Relaxed point defects in HgTeO3 (P-1)

Each is one defect in a periodic cell, named by the atoms that it adds and removes. Nearby atoms may have rearranged, and its site needn't be the most stable one. Unless it was free, the lattice is the bulk crystal's, which may come from another functional.

Hg in place of one O atom (Hg13O35Te12, charge -1, atomic moments summing to 0.7 μB), loosely relaxed in r2SCAN:
60
Lattice="-6.5432 7.3974 0.0158 -2.8302 -6.8369 -6.8677 -2.7693 -7.9538 6.9389" pbc="T T T"
O -5.397 -2.038 -5.118
Te -6.882 0.228 -5.146
Hg -6.538 -3.769 -5.009
Hg -3.591 -5.417 -4.362
O -9.231 -3.231 -4.44
O -9.276 -0.09 -3.49
O -6.204 0.571 -3.438
O -5.933 -6.985 -2.972
Hg -4.933 -1.579 -2.723
O -6.275 -3.93 -2.464
Hg -4.943 -9.041 -2.231
O -9.824 -4.958 -2.054
O -3.673 -5.002 -1.993
Hg -8.607 -3.232 -1.887
Hg -2.724 -2.731 -1.806
Te -8.666 0.233 -1.735
Te -8.286 -7.164 -1.573
O -7.677 -1.396 -1.572
O -7.407 -8.865 -1.276
O -1.286 -0.822 -1.291
Te -6.123 2.914 -1.262
Te -5.06 -12.257 -1.236
Te -5.4 -4.957 -1.171
O -3.695 -7.839 -0.931
O -9.953 -7.749 -0.897
Hg -5.349 -0.03 -0.437
O -4.453 -10.83 -0.135
O -5.318 4.164 -0.108
O -6.994 -11.55 -0.013
O -4.933 -3.498 -0.013
O -7.893 3.659 0.043
O -7.555 -4.134 0.307
O -8.327 0.333 0.851
Te -6.343 -10.146 1.044
O -8.05 -7.116 0.987
Te -6.676 -2.774 1.235
O -2.306 0.445 1.286
Te -7.085 4.896 1.253
O -4.347 -6.07 1.413
O -10.618 -6.081 1.575
Te -3.346 -7.661 1.719
Hg -3.393 -4.242 1.837
Hg -9.62 -4.241 1.932
O -4.767 1.32 2.107
O -8.396 -2.499 2.227
O -2.289 -2.444 2.163
Te -3.773 -0.362 2.172
O -5.643 -11.23 2.415
Hg -6.782 -6.002 2.429
Hg -7.08 1.348 2.439
O -5.922 -3.883 2.567
O -9.095 0.262 3.372
O -5.524 -7.596 3.545
O -5.929 -0.747 3.516
O -2.923 -4.239 4.336
O -9.635 -3.839 4.43
Hg -8.506 -1.79 4.502
O -7.156 -5.197 4.77
Hg -5.821 -3.627 5.104
Te -5.145 -7.259 5.369

Hg in place of one Te atom (Hg13O36Te11, charge -2), loosely relaxed in r2SCAN:
60
Lattice="-6.5432 7.3974 0.0158 -2.8302 -6.8369 -6.8677 -2.7693 -7.9538 6.9389" pbc="T T T"
Te -6.888 0.237 -5.016
Hg -6.561 -3.692 -4.895
O -5.359 -1.867 -4.94
Hg -3.731 -5.41 -4.411
O -9.088 -3.244 -4.335
O -9.232 -0.122 -3.407
O -5.99 -6.763 -3.329
O -6.244 0.636 -3.32
O -6.4 -3.366 -2.642
O -6.494 3.715 -2.415
Hg -5.01 -8.833 -2.342
O -3.499 -5.01 -2.167
O -9.895 -4.909 -2.088
Hg -5.393 -1.603 -2.141
Hg -2.503 -3.208 -1.891
Hg -8.654 -3.153 -1.821
Te -8.4 -7.078 -1.677
Te -8.75 0.367 -1.658
O -1.527 -1.39 -1.559
O -7.395 -8.707 -1.458
Te -5.1 -12.111 -1.192
O -7.835 -1.278 -1.25
Te -5.713 2.571 -1.16
Hg -5.478 -4.899 -1.141
O -4.093 -0.304 -1.075
O -9.999 -7.808 -0.976
O -3.883 -7.572 -0.952
O -4.352 -10.732 -0.178
O -5.061 3.966 -0.065
O -6.977 -11.393 0.091
O -7.289 -4.171 0.209
O -7.705 3.332 0.208
O -4.852 -3.068 0.283
O -8.121 -7.045 1.041
O -2.146 0.37 1
O -8.45 0.413 1.083
Te -6.395 -9.978 1.213
Te -6.539 -2.715 1.178
Te -6.994 4.733 1.231
O -4.74 1.307 1.494
O -10.68 -6.093 1.642
O -4.471 -6.062 1.578
Te -3.482 -7.711 1.815
Hg -3.397 -4.251 1.807
Te -3.734 -0.295 1.789
Hg -9.664 -4.285 1.951
O -2.174 -2.497 2.125
O -8.578 -2.541 2.195
Hg -6.788 -5.938 2.396
Hg -7.077 1.431 2.422
O -5.669 -11.139 2.496
O -6.02 -3.812 2.641
O -5.776 -8.003 3.334
O -6.08 -0.566 3.414
O -2.94 -7.362 3.578
O -2.998 -4.13 4.361
Hg -8.35 -2.037 4.381
O -6.751 -5.46 4.881
Te -5.225 -7.688 5.093
Hg -5.629 -3.669 5.122

Hg in place of one Te atom (Hg13O36Te11, charge -1, atomic moments summing to 0.9 μB), loosely relaxed in r2SCAN:
60
Lattice="-6.5432 7.3974 0.0158 -2.8302 -6.8369 -6.8677 -2.7693 -7.9538 6.9389" pbc="T T T"
Hg -6.575 -3.622 -4.973
Te -6.904 0.252 -5.014
O -5.347 -1.896 -4.924
Hg -3.706 -5.418 -4.402
O -2.891 -3.212 -4.414
O -9.117 -3.226 -4.311
O -9.237 -0.093 -3.423
O -5.97 -6.777 -3.292
O -6.265 0.645 -3.312
O -6.436 -3.345 -2.743
O -6.476 3.733 -2.387
Hg -5.054 -8.844 -2.333
Hg -5.392 -1.566 -2.18
O -3.524 -5.037 -2.1
O -9.904 -4.889 -2.055
Hg -2.507 -3.225 -1.847
Hg -8.722 -3.128 -1.779
Te -8.407 -7.09 -1.665
Te -8.761 0.356 -1.664
O -1.528 -1.4 -1.568
O -7.404 -8.722 -1.442
O -7.804 -1.302 -1.312
Te -5.13 -12.129 -1.194
Te -5.689 2.558 -1.169
Hg -5.476 -4.877 -1.114
O -4.1 -0.298 -1.078
O -10.01 -7.805 -0.967
O -3.852 -7.65 -0.945
O -4.417 -10.724 -0.165
O -5 3.923 -0.043
O -6.991 -11.429 0.114
O -7.232 -4.146 0.131
O -7.693 3.331 0.217
O -4.838 -2.998 0.251
O -2.155 0.382 1.021
O -8.124 -7.048 1.055
O -8.431 0.396 1.072
Te -6.362 -10.022 1.215
Te -6.522 -2.687 1.164
Te -7.024 4.743 1.251
O -10.685 -6.08 1.635
O -4.459 -6.07 1.551
O -4.72 1.362 1.589
Te -3.471 -7.711 1.805
Hg -3.412 -4.246 1.794
Te -3.731 -0.272 1.827
Hg -9.644 -4.299 1.966
O -2.207 -2.478 2.12
O -8.533 -2.583 2.17
Hg -6.769 -5.948 2.382
Hg -7.088 1.44 2.431
O -5.986 -3.819 2.593
O -5.778 -8.012 3.323
O -6.083 -0.562 3.423
O -2.926 -7.359 3.569
O -3.024 -4.15 4.359
Hg -8.36 -2.024 4.377
O -6.74 -5.465 4.849
Te -5.228 -7.702 5.083
Hg -5.628 -3.671 5.084

Hg in place of one Te atom (Hg13O36Te11, charge -3, atomic moments summing to 0.8 μB), loosely relaxed in r2SCAN:
60
Lattice="-6.5432 7.3974 0.0158 -2.8302 -6.8369 -6.8677 -2.7693 -7.9538 6.9389" pbc="T T T"
Te -6.923 0.297 -4.961
O -5.422 -1.861 -4.949
Hg -6.547 -3.744 -4.847
Hg -3.763 -5.451 -4.382
O -9.069 -3.283 -4.35
O -5.926 -6.882 -3.451
O -9.098 -0.192 -3.408
O -6.251 0.722 -3.289
O -6.331 -3.499 -2.605
Hg -4.996 -8.805 -2.368
O -3.321 -5.067 -2.269
O -9.922 -4.874 -2.066
Hg -5.295 -1.783 -2.052
Hg -2.417 -3.243 -1.984
Hg -8.595 -3.181 -1.792
Te -8.641 0.335 -1.665
Te -8.422 -7.043 -1.585
O -1.497 -1.404 -1.607
O -7.416 -8.667 -1.404
Te -5.132 -12.035 -1.189
O -7.713 -1.319 -1.235
Te -5.662 2.506 -1.211
Hg -5.529 -5.233 -1.103
O -4.047 -0.365 -1.09
O -3.76 -7.648 -0.98
O -10.022 -7.803 -0.887
O -4.378 -10.657 -0.186
O -5.032 3.897 -0.073
O -7 -11.325 0.046
O -5.06 -3.108 0.248
O -7.651 3.257 0.163
O -7.671 -3.986 0.43
O -2.086 0.385 0.926
O -8.139 -7.039 1.061
Te -6.462 -9.906 1.201
Te -6.642 -2.632 1.211
O -8.453 0.401 1.151
Te -6.93 4.663 1.163
O -4.699 1.253 1.449
O -4.462 -6.011 1.606
O -10.693 -6.032 1.658
Hg -3.403 -4.217 1.711
Te -3.674 -0.347 1.66
Te -3.499 -7.716 1.865
Hg -9.736 -4.156 1.97
O -2.145 -2.514 2.001
Hg -6.78 -5.867 2.299
O -8.778 -2.299 2.352
O -5.724 -11.077 2.455
Hg -7.051 1.405 2.456
O -6.125 -3.738 2.679
O -5.799 -8.01 3.3
O -6.096 -0.527 3.5
O -3.052 -7.287 3.641
O -2.997 -4.067 4.331
O -9.186 -4.26 4.503
Hg -8.344 -1.975 4.463
O -6.695 -5.49 4.853
Te -5.199 -7.697 5.035
Hg -5.632 -3.64 5.09

Te in place of one O atom (Hg12O35Te13, charge +2), loosely relaxed in r2SCAN:
60
Lattice="-6.5432 7.3974 0.0158 -2.8302 -6.8369 -6.8677 -2.7693 -7.9538 6.9389" pbc="T T T"
Hg -6.44 -3.705 -5.143
O -5.62 -1.758 -5.115
Te -7.047 0.166 -4.946
Hg -3.708 -5.396 -4.51
O -9.093 -3.299 -4.312
O -5.79 -6.695 -3.459
O -9.15 0.05 -3.462
O -6.277 0.541 -3.281
Hg -4.949 -8.635 -2.589
O -6.013 -3.542 -2.572
Hg -5.331 -1.425 -2.319
O -3.646 -4.975 -1.97
O -10.089 -4.793 -1.776
Hg -8.86 -3.076 -1.726
Te -8.641 0.3 -1.652
Hg -2.513 -3.264 -1.609
Te -2.478 0.182 -1.595
Te -8.8 -6.794 -1.526
O -7.685 -1.367 -1.493
O -1.524 -1.465 -1.303
O -7.826 -8.589 -1.215
Te -5.461 -4.767 -1.244
Te -5.67 2.571 -1.219
Te -5.406 -11.982 -1.063
O -3.686 -7.84 -0.973
O -10.362 -7.543 -0.842
O -4.083 -0.362 -0.748
O -7.228 -10.979 -0.201
O -5.045 4 -0.162
O -4.737 -3.445 -0.089
O -7.28 -4 0.072
O -7.631 3.235 0.173
O -4.582 -10.924 0.344
Te -7.019 -9.201 0.57
O -2.116 0.287 0.88
O -8.068 -7.324 1.122
O -8.36 0.285 1.097
Te -6.514 -2.661 1.17
Te -6.976 4.662 1.209
O -4.66 1.344 1.518
O -10.398 -6.036 1.593
O -4.419 -6.227 1.652
Te -3.711 -0.299 1.705
Te -3.373 -7.845 1.837
Hg -3.343 -4.416 1.89
Hg -9.105 -4.461 1.959
O -2.211 -2.61 2.018
O -8.203 -2.57 2.148
Te -5.325 -10.882 2.285
O -5.815 -3.902 2.435
Hg -7.023 1.464 2.359
Hg -6.657 -6.232 2.549
O -2.933 -7.541 3.625
O -6.235 -0.406 3.56
O -5.993 -8.283 3.67
O -9.224 -4.214 4.466
O -2.958 -3.9 4.454
Hg -8.545 -2.086 4.647
Hg -5.722 -3.543 4.678
O -6.743 -5.501 4.762

Te in place of one O atom (Hg12O35Te13, charge +4), loosely relaxed in r2SCAN:
60
Lattice="-6.5432 7.3974 0.0158 -2.8302 -6.8369 -6.8677 -2.7693 -7.9538 6.9389" pbc="T T T"
Hg -6.593 -3.928 -4.99
O -5.469 -2.056 -4.793
Hg -3.666 -5.284 -4.616
O -8.93 -3.449 -4.442
O -2.925 -3.246 -4.369
O -6.403 0.73 -3.375
O -2.943 -7.446 -3.343
O -5.942 -7.012 -3.327
O -6.252 -3.495 -2.466
Hg -5.37 -1.301 -2.512
Hg -5.056 -8.834 -2.107
O -3.76 -4.795 -2.038
O -9.847 -4.716 -1.969
Hg -2.539 -3.081 -1.893
Hg -8.666 -2.924 -1.84
Te -8.848 0.565 -1.715
Te -8.362 -7.097 -1.607
O -1.405 -1.378 -1.405
O -7.401 -8.725 -1.332
O -7.782 -1.029 -1.291
Te -5.751 2.751 -1.342
Te -5.527 -4.675 -1.181
Te -5.062 -12.016 -1.074
O -9.987 -7.689 -0.832
O -3.807 -7.499 -0.722
O -4.415 -10.571 -0.074
O -7.451 3.3 -0.06
O -4.939 3.94 -0.139
O -4.845 -3.322 -0.025
Te -5.954 0.09 -0.018
O -7.376 -3.964 0.138
O -7.005 -11.436 0.169
O -8.079 -7.039 1.05
O -1.797 0.066 1.057
O -4.47 0.85 1.22
Te -6.809 4.618 1.166
Te -6.498 -10.022 1.317
Te -6.6 -2.675 1.252
O -8.601 0.578 1.258
Te -3.673 -7.697 1.5
O -10.642 -5.938 1.516
O -4.67 -6.088 1.604
Te -9.736 -7.597 1.786
Hg -9.572 -4.146 1.833
Te -3.295 -0.745 1.795
Hg -3.414 -4.364 1.9
O -2.05 -2.715 2.004
O -8.339 -2.402 2.114
Hg -6.92 -5.956 2.503
O -5.847 -3.73 2.574
Hg -7.243 1.376 2.763
O -6.226 -0.636 3.529
O -3.337 -7.552 3.583
O -6.048 -8.291 3.687
O -9.235 -4.045 4.333
O -2.99 -4.095 4.437
Hg -8.23 -1.949 4.453
O -6.775 -5.415 4.71
Te -4.761 -7.668 4.875
Hg -5.554 -3.696 5.096

Te in place of one O atom (Hg12O35Te13, charge +1, atomic moments summing to 0.8 μB), loosely relaxed in r2SCAN:
60
Lattice="-6.5432 7.3974 0.0158 -2.8302 -6.8369 -6.8677 -2.7693 -7.9538 6.9389" pbc="T T T"
O -5.618 -1.769 -5.157
Hg -6.47 -3.72 -5.127
Te -6.994 0.235 -5.033
Hg -3.73 -5.414 -4.446
O -9.069 -3.272 -4.335
O -9.202 0.008 -3.48
O -5.856 -6.811 -3.329
O -6.297 0.581 -3.326
Hg -4.961 -8.786 -2.475
O -6.011 -3.587 -2.547
Hg -5.362 -1.412 -2.322
O -9.971 -4.937 -2.045
O -3.683 -5.086 -1.784
Hg -8.806 -3.126 -1.79
Te -8.661 0.292 -1.691
Te -8.669 -6.891 -1.586
Te -2.489 0.218 -1.56
O -7.675 -1.364 -1.515
Hg -2.522 -3.27 -1.449
Te -5.653 2.598 -1.252
Te -5.232 -11.991 -1.157
O -7.668 -8.664 -1.18
Te -5.49 -4.802 -1.184
O -1.49 -1.379 -1.217
O -3.681 -7.85 -0.967
O -10.228 -7.61 -0.861
O -4.103 -0.361 -0.762
O -7.11 -11.07 -0.159
O -4.376 -10.65 -0.2
O -5.01 4.001 -0.177
O -4.819 -3.419 -0.058
O -7.395 -3.987 0.144
O -7.617 3.278 0.176
Te -6.889 -9.353 0.63
O -2.185 0.325 0.979
O -8.036 -7.256 1.1
O -8.399 0.342 1.07
Te -6.605 -2.629 1.192
Te -6.961 4.709 1.225
O -10.479 -6.003 1.511
O -4.448 -6.183 1.628
O -4.703 1.316 1.658
Te -3.405 -7.808 1.824
Hg -9.372 -4.269 1.813
Te -3.741 -0.331 1.82
Hg -3.351 -4.384 1.85
O -2.197 -2.571 2.015
O -8.317 -2.463 2.133
Hg -7.059 1.433 2.394
Hg -6.718 -6.145 2.513
O -5.909 -3.858 2.464
Te -5.488 -10.896 2.747
O -6.152 -0.589 3.532
O -2.908 -7.487 3.597
O -5.942 -8.213 3.666
O -3.015 -4.034 4.302
O -9.182 -4.191 4.43
Hg -8.554 -2.05 4.623
Hg -5.648 -3.575 4.714
O -6.717 -5.497 4.752

Te in place of one Hg atom (Hg11O36Te13, charge +4), loosely relaxed in r2SCAN:
60
Lattice="-6.5432 7.3974 0.0158 -2.8302 -6.8369 -6.8677 -2.7693 -7.9538 6.9389" pbc="T T T"
O -4.332 -6.367 -5.784
O -5.498 -1.651 -4.994
Hg -6.69 -3.456 -4.93
Te -6.926 0.156 -4.903
O -8.337 1.836 -4.792
O -3.682 -3.701 -4.42
O -9.064 -3.318 -4.371
Te -3.608 -5.652 -4.096
O -5.448 -5.992 -3.633
O -2.973 -7.333 -3.329
O -6.393 0.393 -3.147
O -6.151 -3.372 -2.464
Hg -5.047 -8.89 -2.343
O -3.476 -4.978 -2.264
Hg -5.15 -1.393 -2.255
O -9.964 -4.901 -1.985
Te -8.44 -6.978 -1.861
Hg -2.351 -3.219 -1.825
Hg -8.896 -3.132 -1.769
O -7.346 -8.551 -1.726
O -7.887 -1.385 -1.361
O -1.298 -1.442 -1.43
Te -8.774 0.279 -1.373
Te -5.642 2.583 -1.302
Te -5.193 -12.266 -1.194
O -9.964 -7.729 -1.086
Te -5.569 -4.578 -1.146
O -3.927 -7.738 -0.857
O -3.603 -0.32 -0.542
O -4.499 -3.322 -0.288
O -5.144 4.057 -0.259
O -7.283 -11.382 -0.056
O -7.123 -3.989 0.084
O -4.602 -11.042 0.15
O -7.77 3.22 0.242
O -8.566 0.299 1.005
Te -6.519 -10.256 1.188
O -4.482 1.475 1.22
Te -7.056 4.657 1.207
O -8.499 -6.541 1.296
Te -6.664 -2.526 1.274
Te -3.431 -0.051 1.484
O -4.554 -6.134 1.663
Te -3.597 -7.805 1.78
Hg -9.573 -4.401 1.817
Hg -3.454 -4.285 1.916
O -8.425 -2.548 2.021
O -2.188 -2.556 2.189
Hg -7.016 1.434 2.218
Hg -6.701 -6.006 2.509
O -5.863 -3.697 2.487
O -6.06 -0.379 3.196
O -3.095 -7.573 3.579
O -6.03 -8.307 3.734
O -9.228 -4.279 4.298
O -3.018 -4.175 4.444
Hg -8.381 -2.166 4.546
O -6.687 -5.437 4.762
Hg -5.603 -3.553 4.967
Te -4.949 -7.74 5.158

Te in place of one Hg atom (Hg11O36Te13, charge +2), loosely relaxed in r2SCAN:
60
Lattice="-6.5432 7.3974 0.0158 -2.8302 -6.8369 -6.8677 -2.7693 -7.9538 6.9389" pbc="T T T"
Hg -6.478 -3.637 -5.063
Te -6.864 0.219 -5.02
O -5.3 -1.925 -4.732
O -9.129 -3.375 -4.393
Te -3.858 -5.761 -4.159
O -5.639 -6.485 -3.622
O -2.984 -7.291 -3.403
O -6.288 0.513 -3.252
O -6.25 -3.509 -2.448
Hg -5.082 -8.921 -2.333
Hg -5.373 -1.394 -2.294
O -3.804 -4.945 -2.206
O -9.971 -4.906 -2.005
Hg -2.524 -3.159 -1.892
Te -8.43 -7.007 -1.758
Hg -8.838 -3.142 -1.815
O -7.372 -8.613 -1.63
O -1.415 -1.348 -1.572
O -7.857 -1.312 -1.497
Te -8.788 0.323 -1.4
Te -5.727 2.625 -1.211
Te -5.17 -12.155 -1.075
Te -5.573 -4.657 -1.118
O -9.972 -7.756 -1.004
O -3.917 -7.741 -0.907
O -3.894 -0.379 -0.78
O -4.624 -3.326 -0.216
O -5.158 4.039 -0.1
O -4.418 -10.764 -0.05
O -7.254 -3.984 0.133
O -7.779 3.313 0.116
O -6.999 -11.398 0.223
O -8.513 0.281 0.838
O -1.877 0.146 0.932
O -8.16 -6.899 1.109
Te -7.037 4.65 1.204
Te -6.315 -9.994 1.306
Te -6.722 -2.603 1.322
O -4.542 1.376 1.27
Te -3.661 -0.283 1.48
O -4.483 -6.089 1.567
Te -3.523 -7.733 1.789
O -10.774 -6.184 1.837
Hg -9.704 -4.33 1.95
Hg -3.43 -4.301 1.922
O -8.468 -2.561 2.123
O -2.223 -2.579 2.163
Hg -7.138 1.379 2.393
Hg -6.779 -5.949 2.53
O -5.491 -11.035 2.608
O -5.93 -3.773 2.555
O -6.044 -0.435 3.298
O -2.733 -7.315 3.427
O -5.883 -7.986 3.539
O -9.254 -4.191 4.429
O -3.097 -4.193 4.478
Hg -8.458 -2.053 4.563
O -6.727 -5.398 4.906
Hg -5.576 -3.616 5.122
Te -5.128 -7.653 5.214

Te in place of one Hg atom (Hg11O36Te13, charge +3, atomic moments summing to 0.9 μB), loosely relaxed in r2SCAN:
60
Lattice="-6.5432 7.3974 0.0158 -2.8302 -6.8369 -6.8677 -2.7693 -7.9538 6.9389" pbc="T T T"
Hg -6.602 -3.525 -5.014
Te -6.929 0.212 -4.963
O -5.441 -1.744 -4.919
O -8.149 1.815 -4.947
O -9.05 -3.319 -4.39
O -3.244 -3.385 -4.335
Te -3.695 -5.656 -4.138
O -5.526 -6.224 -3.64
O -2.925 -7.29 -3.37
O -6.363 0.466 -3.198
O -6.124 -3.425 -2.477
Hg -5.075 -8.879 -2.35
Hg -5.233 -1.376 -2.309
O -3.626 -4.968 -2.226
O -9.998 -4.881 -2.006
Hg -2.428 -3.205 -1.866
Te -8.468 -6.978 -1.816
Hg -8.886 -3.128 -1.788
O -7.369 -8.557 -1.685
O -7.862 -1.356 -1.444
O -1.369 -1.433 -1.431
Te -8.768 0.297 -1.423
Te -5.671 2.599 -1.274
Te -5.21 -12.19 -1.133
Te -5.557 -4.618 -1.14
O -9.979 -7.74 -1.023
O -3.903 -7.742 -0.896
O -3.754 -0.335 -0.629
O -4.545 -3.359 -0.215
O -5.139 4.059 -0.219
O -7.152 -11.376 0.077
O -4.517 -10.888 0.06
O -7.171 -3.985 0.075
O -7.757 3.24 0.208
O -8.526 0.29 1.001
O -1.696 0.312 0.975
Te -6.438 -10.091 1.241
O -8.355 -6.666 1.204
Te -7.043 4.659 1.199
Te -6.668 -2.573 1.281
O -4.526 1.429 1.26
Te -3.535 -0.161 1.469
O -4.522 -6.146 1.678
Te -3.552 -7.804 1.802
Hg -9.605 -4.386 1.846
Hg -3.437 -4.311 1.925
O -8.431 -2.585 2.046
O -2.186 -2.576 2.185
Hg -7.029 1.437 2.265
Hg -6.726 -6.01 2.538
O -5.879 -3.74 2.507
O -6.12 -0.411 3.256
O -3.024 -7.556 3.585
O -6.019 -8.245 3.685
O -9.252 -4.247 4.353
O -3.08 -4.161 4.459
Hg -8.418 -2.129 4.564
O -6.698 -5.415 4.808
Hg -5.584 -3.573 5.034
Te -5.027 -7.729 5.191
